Relaxed structures from a DFT study of gaseous PdCl2; name: palladium dichloride

They can include metastable forms and fragments. An ion may have rearranged or come apart. Learned potentials proposed many of the starting structures.

The neutral form of PdCl2 (2 Cl and 1 Pd atoms, triplet), relaxed in ωB97X-D3(BJ):
3
pbc="F F F"
Pd 0 0 0
Cl 2.065 -0.187 0.758
Cl -2.065 0.188 -0.758

The cation of PdCl2 (2 Cl and 1 Pd atoms, charge +1, quartet), relaxed in ωB97X-D3(BJ):
3
pbc="F F F"
Pd 0 0 0
Cl 2.047 -0.162 0.75
Cl -2.047 0.162 -0.75

The anion of PdCl2 (2 Cl and 1 Pd atoms, charge -1, doublet), relaxed in ωB97X-D3(BJ):
3
pbc="F F F"
Pd -0.001 0 0.001
Cl 2.174 -0.184 0.841
Cl -2.173 0.183 -0.843
